Relaxed structures: Y10Ga3As3

One point defect at a time was put into Y10Ga3As3: As vacancy; Y vacancy (3-fold site); Ga-on-Y antisite (8-fold site). The perfect cell has 32 atoms. Its lattice was held, and the atoms relaxed.

Y10Ga3As3 (P-62m), relaxed in r2SCAN+D3(BJ):
{"group": "P-62m", "cell": {"a": 8.458, "c": 6.392}, "sites": [["As", "3g", 0, 0.3916, 0.5], ["Ga", "3f", 0, 0.6046, 0], ["Y", "3f", 0, 0.2407, 0], ["Y", "3g", 0, 0.7573, 0.5], ["Y", "4h", "1/3", "2/3", 0.2473]]}

A neutral As vacancy in Y10Ga3As3 (P-62m), 32-atom cell, relaxed in r2SCAN:
{"group": "Amm2", "cell": {"a": 12.884, "b": 14.716, "c": 8.496}, "sites": [["As", "2a", 0, 0, 0.3909], ["As", "4d", 0, 0.1951, 0.8038], ["As", "4e", 0.5, 0.1953, 0.8055], ["Ga", "4c", 0.2546, 0, 0.6024], ["Ga", "8f", 0.2486, 0.1976, 0.1979], ["Y", "2a", 0, 0, 0.7573], ["Y", "2b", 0.5, 0, 0.7526], ["Y", "4c", 0.2402, 0, 0.2432], ["Y", "4d", 0, 0.1225, 0.1217], ["Y", "4e", 0.5, 0.1211, 0.1233], ["Y", "8f", 0.1263, 0.1671, 0.501], ["Y", "8f", 0.2507, 0.1198, 0.8799], ["Y", "8f", 0.372, 0.1703, 0.498]]}

A neutral As vacancy in Y10Ga3As3 (P-62m), 32-atom cell, relaxed in PBEsol:
{"group": "Amm2", "cell": {"a": 12.648, "b": 14.577, "c": 8.416}, "sites": [["As", "2a", 0, 0, 0.6089], ["As", "4d", 0, 0.1955, 0.1966], ["As", "4e", 0.5, 0.1955, 0.1949], ["Ga", "4c", 0.2535, 0, 0.3985], ["Ga", "8f", 0.2495, 0.1983, 0.802], ["Y", "2a", 0, 0, 0.2433], ["Y", "2b", 0.5, 0, 0.2409], ["Y", "4c", 0.2412, 0, 0.7585], ["Y", "4d", 0, 0.1225, 0.8785], ["Y", "4e", 0.5, 0.1218, 0.8762], ["Y", "8f", 0.1255, 0.167, 0.4996], ["Y", "8f", 0.2509, 0.1199, 0.1202], ["Y", "8f", 0.3737, 0.1693, 0.5012]]}

A neutral As vacancy in Y10Ga3As3 (P-62m), 32-atom cell, relaxed in r2SCAN+D3(BJ):
{"group": "Amm2", "cell": {"a": 12.785, "b": 14.649, "c": 8.458}, "sites": [["As", "2a", 0, 0, 0.391], ["As", "4d", 0, 0.1952, 0.8038], ["As", "4e", 0.5, 0.1952, 0.8055], ["Ga", "4c", 0.2544, 0, 0.6023], ["Ga", "8f", 0.2488, 0.1977, 0.1979], ["Y", "2a", 0, 0, 0.7573], ["Y", "2b", 0.5, 0, 0.753], ["Y", "4c", 0.2405, 0, 0.2427], ["Y", "4d", 0, 0.1224, 0.1216], ["Y", "4e", 0.5, 0.1209, 0.1239], ["Y", "8f", 0.1262, 0.1672, 0.501], ["Y", "8f", 0.2509, 0.1198, 0.88], ["Y", "8f", 0.3724, 0.1697, 0.4978]]}

A neutral Y vacancy (3-fold site) in Y10Ga3As3 (P-62m), 32-atom cell, relaxed in r2SCAN:
{"group": "Amm2", "cell": {"a": 12.884, "b": 14.716, "c": 8.496}, "sites": [["As", "2a", 0, 0, 0.3921], ["As", "2b", 0.5, 0, 0.3726], ["As", "4d", 0, 0.1957, 0.8034], ["As", "4e", 0.5, 0.2076, 0.8062], ["Ga", "4c", 0.2351, 0, 0.6041], ["Ga", "8f", 0.2534, 0.1981, 0.1991], ["Y", "2a", 0, 0, 0.7539], ["Y", "4c", 0.2472, 0, 0.2422], ["Y", "4d", 0, 0.1204, 0.1212], ["Y", "4e", 0.5, 0.1224, 0.1075], ["Y", "8f", 0.1269, 0.1711, 0.5002], ["Y", "8f", 0.2494, 0.1213, 0.8806], ["Y", "8f", 0.3749, 0.1546, 0.5089]]}

A neutral Y vacancy (3-fold site) in Y10Ga3As3 (P-62m), 32-atom cell, relaxed in PBEsol:
{"group": "Amm2", "cell": {"a": 12.648, "b": 14.577, "c": 8.416}, "sites": [["As", "2a", 0, 0, 0.6048], ["As", "2b", 0.5, 0, 0.6299], ["As", "4d", 0, 0.1954, 0.1963], ["As", "4e", 0.5, 0.2074, 0.1945], ["Ga", "4c", 0.2331, 0, 0.3973], ["Ga", "8f", 0.2548, 0.1984, 0.8007], ["Y", "2a", 0, 0, 0.2443], ["Y", "4c", 0.2472, 0, 0.7572], ["Y", "4d", 0, 0.1203, 0.8776], ["Y", "4e", 0.5, 0.1234, 0.8923], ["Y", "8f", 0.1257, 0.1721, 0.4997], ["Y", "8f", 0.2489, 0.1218, 0.1198], ["Y", "8f", 0.3763, 0.1541, 0.4917]]}

A neutral Y vacancy (3-fold site) in Y10Ga3As3 (P-62m), 32-atom cell, relaxed in r2SCAN+D3(BJ):
{"group": "Amm2", "cell": {"a": 12.785, "b": 14.649, "c": 8.458}, "sites": [["As", "2a", 0, 0, 0.3926], ["As", "2b", 0.5, 0, 0.3728], ["As", "4d", 0, 0.1957, 0.8033], ["As", "4e", 0.5, 0.207, 0.8059], ["Ga", "4c", 0.235, 0, 0.6039], ["Ga", "8f", 0.2537, 0.1982, 0.1992], ["Y", "2a", 0, 0, 0.7544], ["Y", "4c", 0.2473, 0, 0.242], ["Y", "4d", 0, 0.1203, 0.1213], ["Y", "4e", 0.5, 0.1221, 0.1073], ["Y", "8f", 0.1267, 0.1713, 0.5001], ["Y", "8f", 0.25, 0.1211, 0.8807], ["Y", "8f", 0.3752, 0.1546, 0.509]]}

A neutral Ga-on-Y antisite (8-fold site) in Y10Ga3As3 (P-62m), 32-atom cell, relaxed in r2SCAN:
{"group": "P3", "cell": {"a": 8.496, "c": 12.884}, "sites": [["As", "3d", 0.0002, 0.3923, 0.7518], ["As", "3d", 0.3939, 0.0256, 0.2595], ["Ga", "1b", "1/3", "2/3", 0.104], ["Ga", "3d", 0.0008, 0.6057, 0.0049], ["Ga", "3d", 0.0043, 0.6049, 0.5003], ["Y", "1b", "1/3", "2/3", 0.3629], ["Y", "1b", "1/3", "2/3", 0.6206], ["Y", "1b", "1/3", "2/3", 0.8787], ["Y", "1c", "2/3", "1/3", 0.1263], ["Y", "1c", "2/3", "1/3", 0.3803], ["Y", "1c", "2/3", "1/3", 0.6256], ["Y", "1c", "2/3", "1/3", 0.878], ["Y", "3d", 0.0015, 0.758, 0.751], ["Y", "3d", 0.015, 0.752, 0.2412], ["Y", "3d", 0.2415, 0.0016, 0.4952], ["Y", "3d", 0.2444, 0.0001, 0.004]]}

A neutral Ga-on-Y antisite (8-fold site) in Y10Ga3As3 (P-62m), 32-atom cell, relaxed in PBEsol:
{"group": "P3", "cell": {"a": 8.416, "c": 12.648}, "sites": [["As", "3d", 0.0006, 0.3928, 0.7513], ["As", "3d", 0.3937, 0.0212, 0.2585], ["Ga", "1b", "1/3", "2/3", 0.1059], ["Ga", "3d", 0.0005, 0.6046, 0.0047], ["Ga", "3d", 0.0039, 0.6037, 0.5], ["Y", "1b", "1/3", "2/3", 0.3616], ["Y", "1b", "1/3", "2/3", 0.6218], ["Y", "1b", "1/3", "2/3", 0.8781], ["Y", "1c", "2/3", "1/3", 0.1273], ["Y", "1c", "2/3", "1/3", 0.379], ["Y", "1c", "2/3", "1/3", 0.6269], ["Y", "1c", "2/3", "1/3", 0.877], ["Y", "3d", 0.0012, 0.7574, 0.7512], ["Y", "3d", 0.0124, 0.7512, 0.2414], ["Y", "3d", 0.2413, 0.0016, 0.4961], ["Y", "3d", 0.2445, 0, 0.0043]]}

A neutral Ga-on-Y antisite (8-fold site) in Y10Ga3As3 (P-62m), 32-atom cell, relaxed in r2SCAN+D3(BJ):
{"group": "P3", "cell": {"a": 8.458, "c": 12.785}, "sites": [["As", "3d", 0.3086, 0.0357, 0.2591], ["As", "3d", 0.3336, 0.0591, 0.7517], ["Ga", "1c", "2/3", "1/3", 0.1045], ["Ga", "3d", 0.3344, 0.2723, 0.0049], ["Ga", "3d", 0.3376, 0.2715, 0.5002], ["Y", "1a", 0, 0, 0.1264], ["Y", "1a", 0, 0, 0.3802], ["Y", "1a", 0, 0, 0.6258], ["Y", "1a", 0, 0, 0.8779], ["Y", "1c", "2/3", "1/3", 0.3623], ["Y", "1c", "2/3", "1/3", 0.6207], ["Y", "1c", "2/3", "1/3", 0.8785], ["Y", "3d", 0.0708, 0.652, 0.2414], ["Y", "3d", 0.0891, 0.4224, 0.0041], ["Y", "3d", 0.0899, 0.6652, 0.751], ["Y", "3d", 0.0936, 0.4253, 0.4955]]}
